Computed properties of BaCaSnP2 (Cmc21)

BaCaSnP2 was derived from BaCaCdAs2 (Cmc21; itself a constructed crystal) by replacing Cd by Sn, then replacing As by P.

How was it computed?
The geometry is from HSE06 (VASP, 520 eV cutoff) under symmetry constraints. Values from r2SCAN (VASP), the machine-learned potential MACE-MPA-0 and PBEsol (VASP) follow a separate relaxation.

Computing times, on virtual CPUs of a shared Intel Xeon server
Method | k-points | One run
HSE06 (VASP) | 3×2×3 | 3.5 min on 16 CPUs
PBEsol (VASP) | 6×3×6 | 3.6 min on 2 CPUs
r2SCAN (VASP) | 6×3×6 | 5 min on 4 CPUs
HSEsol (VASP) | 3×2×3 | 3.1 min on 16 CPUs
MACE-MPA-0 | n/a | under 1 s on 1 CPU
One run is the wall time to compute the 10-atom cell from scratch, at fixed geometry with those k-points, plus any analysis of its bands, orbitals and charges, which differs between methods. Semilocal runs correct the energies, forces and stresses of HSE06 (VASP) for a coarse k-mesh, and a single run's time leaves them out.

The formation energy's elemental references include orthorhombic P. The HSE06 k-mesh is coarse, which can put its gap about 0.1 eV off.

Where are the atoms?
The crystal is orthorhombic (Cmc21). Its primitive cell in POSCAR format:
BaCaSnP2
1.0
3.9997 0 0
0 0 8.1281
1.9999 -8.735 0
Ca P Sn Ba
2 4 2 2
Direct
0.0226 0.8358 0.9548
0.9774 0.3358 0.0452
0.1766 0.9482 0.6468
0.8234 0.4482 0.3532
0.4748 0.0706 0.0503
0.5252 0.5706 0.9497
0.3787 0.6296 0.2427
0.6213 0.1296 0.7573
0.1789 0.5188 0.6422
0.8211 0.0188 0.3578

What does the calculation predict?
Property | HSE06 | r2SCAN | MACE-MPA-0 | PBEsol
Band gap (eV) | 1.17 | 0.90 | n/a | 0.55
Formation energy (eV/atom) | −0.909 | −0.988 | −0.829 | −0.867
Volume per atom (Å³) | 28.40 | 28.55 | 28.68 | 27.37
Bulk modulus (GPa) | n/a | n/a | 42 | n/a
Harmonic-mean hole mass (m_e) | n/a | n/a | n/a | 0.33

In HSE06 the gap is indirect.

What is known of its stability?
At 0 K, MACE-MPA-0 finds no imaginary vibration in a supercell of 80 atoms.